Relaxed structures: Fm-3m RbBr(110) on P63/mmc MoTe2(0001)

4 cells of RbBr(110) on 12 of MoTe2(0001), with [001] along [11-20]; the film is strained by +3.4% and −5.0% in the plane and +2.1% along its normal. The learned potential PET-MAD placed the film on the substrate, for up to three pairs of terminations. DFT then relaxed up to 6 Å on each side of the interface, with the rest of the substrate held and the rest of the film rigid, and the same atoms of each slab alone.

The interface (32 Br, 48 Mo, 32 Rb and 96 Te atoms), relaxed in r2SCAN+rVV10:
208
Lattice="-7.0916 0 0 0 -18.4246 0 0 0 60.48" pbc="T T F"
Te -5.324 -17.401 7.474
Te -1.778 -17.401 7.474
Te -3.551 -14.33 7.474
Te -0.005 -14.33 7.474
Te -5.324 -11.259 7.474
Te -1.778 -11.259 7.474
Te -3.551 -8.189 7.474
Te -0.005 -8.189 7.474
Te -5.324 -5.118 7.474
Te -1.778 -5.118 7.474
Te -3.551 -2.047 7.474
Te -0.005 -2.047 7.474
Mo -3.553 -16.377 9.263
Mo -0.007 -16.377 9.263
Mo -5.326 -13.306 9.263
Mo -1.78 -13.306 9.263
Mo -3.553 -10.235 9.263
Mo -0.007 -10.235 9.263
Mo -5.326 -7.164 9.263
Mo -1.78 -7.164 9.263
Mo -3.553 -4.094 9.263
Mo -0.007 -4.094 9.263
Mo -5.326 -1.023 9.263
Mo -1.78 -1.023 9.263
Te -5.325 -17.401 11.057
Te -1.779 -17.401 11.057
Te -3.552 -14.33 11.057
Te -0.006 -14.33 11.057
Te -5.325 -11.26 11.057
Te -1.779 -11.26 11.057
Te -3.552 -8.189 11.057
Te -0.006 -8.189 11.057
Te -5.325 -5.118 11.057
Te -1.779 -5.118 11.057
Te -3.552 -2.047 11.057
Te -0.006 -2.047 11.057
Te -3.546 -16.377 14.535
Te 0 -16.377 14.535
Te -5.319 -13.307 14.535
Te -1.773 -13.307 14.535
Te -3.546 -10.236 14.535
Te 0 -10.236 14.535
Te -5.319 -7.165 14.535
Te -1.773 -7.165 14.535
Te -3.546 -4.094 14.535
Te 0 -4.094 14.535
Te -5.319 -1.024 14.535
Te -1.773 -1.024 14.535
Mo -5.319 -17.401 16.33
Mo -1.773 -17.401 16.33
Mo -3.546 -14.33 16.33
Mo 0 -14.33 16.33
Mo -5.319 -11.259 16.33
Mo -1.773 -11.259 16.33
Mo -3.546 -8.189 16.33
Mo 0 -8.189 16.33
Mo -5.319 -5.118 16.33
Mo -1.773 -5.118 16.33
Mo -3.546 -2.047 16.33
Mo 0 -2.047 16.33
Te -3.546 -16.377 18.126
Te 0 -16.377 18.126
Te -5.319 -13.307 18.126
Te -1.773 -13.307 18.126
Te -3.546 -10.236 18.126
Te 0 -10.236 18.126
Te -5.319 -7.165 18.126
Te -1.773 -7.165 18.126
Te -3.546 -4.094 18.126
Te 0 -4.094 18.126
Te -5.319 -1.024 18.126
Te -1.773 -1.024 18.126
Te -5.319 -17.401 21.655
Te -1.773 -17.401 21.655
Te -3.546 -14.33 21.655
Te 0 -14.33 21.655
Te -5.319 -11.259 21.655
Te -1.773 -11.259 21.655
Te -3.546 -8.189 21.655
Te 0 -8.189 21.655
Te -5.319 -5.118 21.655
Te -1.773 -5.118 21.655
Te -3.546 -2.047 21.655
Te 0 -2.047 21.655
Mo -3.546 -16.377 23.45
Mo 0 -16.377 23.45
Mo -5.319 -13.307 23.45
Mo -1.773 -13.307 23.45
Mo -3.546 -10.236 23.45
Mo 0 -10.236 23.45
Mo -5.319 -7.165 23.45
Mo -1.773 -7.165 23.45
Mo -3.546 -4.094 23.45
Mo 0 -4.094 23.45
Mo -5.319 -1.024 23.45
Mo -1.773 -1.024 23.45
Te -5.319 -17.401 25.245
Te -1.773 -17.401 25.245
Te -3.546 -14.33 25.245
Te 0 -14.33 25.245
Te -5.319 -11.259 25.245
Te -1.773 -11.259 25.245
Te -3.546 -8.189 25.245
Te 0 -8.189 25.245
Te -5.319 -5.118 25.245
Te -1.773 -5.118 25.245
Te -3.546 -2.047 25.245
Te 0 -2.047 25.245
Te -7.069 -16.36 28.728
Te -3.51 -16.36 28.731
Te -5.295 -13.303 28.747
Te -1.743 -13.298 28.741
Te -7.066 -10.227 28.733
Te -3.513 -10.236 28.731
Te -5.309 -7.147 28.731
Te -1.75 -7.147 28.729
Te -7.076 -4.084 28.741
Te -3.525 -4.09 28.747
Te -5.306 -1.023 28.73
Te -1.753 -1.015 28.733
Mo -5.294 -17.39 30.505
Mo -1.739 -17.392 30.526
Mo -7.074 -14.324 30.542
Mo -3.509 -14.316 30.537
Mo -1.736 -11.255 30.537
Mo -5.292 -11.247 30.523
Mo -7.079 -8.18 30.526
Mo -3.525 -8.177 30.505
Mo -5.31 -5.104 30.537
Mo -1.744 -5.11 30.542
Mo -7.082 -2.042 30.537
Mo -3.527 -2.034 30.522
Te -7.051 -16.38 32.319
Te -3.518 -16.38 32.304
Te -5.292 -13.294 32.324
Te -1.745 -13.292 32.349
Te -7.056 -10.22 32.322
Te -3.513 -10.215 32.303
Te -5.299 -7.166 32.305
Te -1.767 -7.167 32.319
Te -7.074 -4.079 32.349
Te -3.527 -4.08 32.324
Te -5.304 -1.002 32.304
Te -1.761 -1.008 32.322
Rb -4.834 -15.543 35.746
Br -1.316 -15.527 35.696
Rb -4.892 -10.902 35.738
Br -1.362 -10.907 35.719
Rb -3.919 -6.333 35.738
Br -0.349 -6.319 35.688
Rb -3.881 -1.69 35.732
Br -0.316 -1.694 35.711
Br -4.36 -17.83 38.119
Rb -0.817 -17.825 38.109
Br -4.694 -13.22 38.114
Rb -1.143 -13.222 38.114
Br -4.387 -8.614 38.118
Rb -0.837 -8.611 38.11
Br -4.047 -4.008 38.111
Rb -0.506 -4.011 38.108
Rb -4.363 -15.523 40.619
Br -0.817 -15.523 40.619
Rb -4.363 -10.917 40.619
Br -0.817 -10.917 40.619
Rb -4.363 -6.311 40.619
Br -0.817 -6.311 40.619
Rb -4.363 -1.705 40.619
Br -0.817 -1.705 40.619
Br -4.363 -17.826 43.093
Rb -0.817 -17.826 43.093
Br -4.363 -13.22 43.093
Rb -0.817 -13.22 43.093
Br -4.363 -8.614 43.093
Rb -0.817 -8.614 43.093
Br -4.363 -4.008 43.093
Rb -0.817 -4.008 43.093
Rb -4.363 -15.523 45.568
Br -0.817 -15.523 45.568
Rb -4.363 -10.917 45.568
Br -0.817 -10.917 45.568
Rb -4.363 -6.311 45.568
Br -0.817 -6.311 45.568
Rb -4.363 -1.705 45.568
Br -0.817 -1.705 45.568
Br -4.363 -17.826 48.042
Rb -0.817 -17.826 48.042
Br -4.363 -13.22 48.042
Rb -0.817 -13.22 48.042
Br -4.363 -8.614 48.042
Rb -0.817 -8.614 48.042
Br -4.363 -4.008 48.042
Rb -0.817 -4.008 48.042
Rb -4.353 -15.523 50.58
Br -0.814 -15.52 50.581
Rb -4.353 -10.916 50.58
Br -0.814 -10.913 50.581
Rb -4.353 -6.31 50.58
Br -0.814 -6.307 50.581
Rb -4.353 -1.704 50.58
Br -0.814 -1.701 50.581
Br -4.364 -17.821 53.002
Rb -0.819 -17.825 52.966
Br -4.364 -13.215 53.002
Rb -0.819 -13.219 52.966
Br -4.364 -8.609 53.002
Rb -0.819 -8.613 52.966
Br -4.364 -4.003 53.002
Rb -0.819 -4.006 52.966

The strained slab of Fm-3m RbBr(110) alone (32 Br and 32 Rb atoms), relaxed in r2SCAN+rVV10:
64
Lattice="-7.0916 0 0 0 -18.4246 0 0 0 30.72" pbc="T T F"
Rb -4.732 -15.54 6.732
Br -1.187 -15.542 6.684
Rb -3.988 -10.887 6.732
Br -0.436 -10.892 6.685
Rb -4.805 -6.29 6.739
Br -1.263 -6.291 6.689
Rb -3.887 -1.724 6.746
Br -0.34 -1.719 6.698
Br -4.316 -17.827 9.121
Rb -0.767 -17.83 9.109
Br -4.34 -13.217 9.111
Rb -0.791 -13.222 9.092
Br -4.38 -8.6 9.126
Rb -0.839 -8.599 9.104
Br -4.35 -4.007 9.137
Rb -0.8 -4.012 9.121
Rb -4.346 -15.521 11.653
Br -0.801 -15.521 11.653
Rb -4.346 -10.915 11.653
Br -0.801 -10.915 11.653
Rb -4.346 -6.309 11.653
Br -0.801 -6.309 11.653
Rb -4.346 -1.702 11.653
Br -0.801 -1.702 11.653
Br -4.346 -17.824 14.127
Rb -0.801 -17.824 14.127
Br -4.346 -13.218 14.127
Rb -0.801 -13.218 14.127
Br -4.346 -8.612 14.127
Rb -0.801 -8.612 14.127
Br -4.346 -4.005 14.127
Rb -0.801 -4.005 14.127
Rb -4.346 -15.521 16.601
Br -0.801 -15.521 16.601
Rb -4.346 -10.915 16.601
Br -0.801 -10.915 16.601
Rb -4.346 -6.309 16.601
Br -0.801 -6.309 16.601
Rb -4.346 -1.702 16.601
Br -0.801 -1.702 16.601
Br -4.346 -17.824 19.076
Rb -0.801 -17.824 19.076
Br -4.346 -13.218 19.076
Rb -0.801 -13.218 19.076
Br -4.346 -8.612 19.076
Rb -0.801 -8.612 19.076
Br -4.346 -4.005 19.076
Rb -0.801 -4.005 19.076
Rb -4.336 -15.52 21.613
Br -0.798 -15.517 21.615
Rb -4.336 -10.914 21.613
Br -0.798 -10.911 21.615
Rb -4.336 -6.308 21.613
Br -0.798 -6.305 21.615
Rb -4.336 -1.702 21.613
Br -0.798 -1.699 21.615
Br -4.347 -17.819 24.036
Rb -0.802 -17.823 23.999
Br -4.347 -13.213 24.036
Rb -0.802 -13.216 23.999
Br -4.347 -8.607 24.036
Rb -0.802 -8.61 23.999
Br -4.347 -4 24.036
Rb -0.802 -4.004 23.999
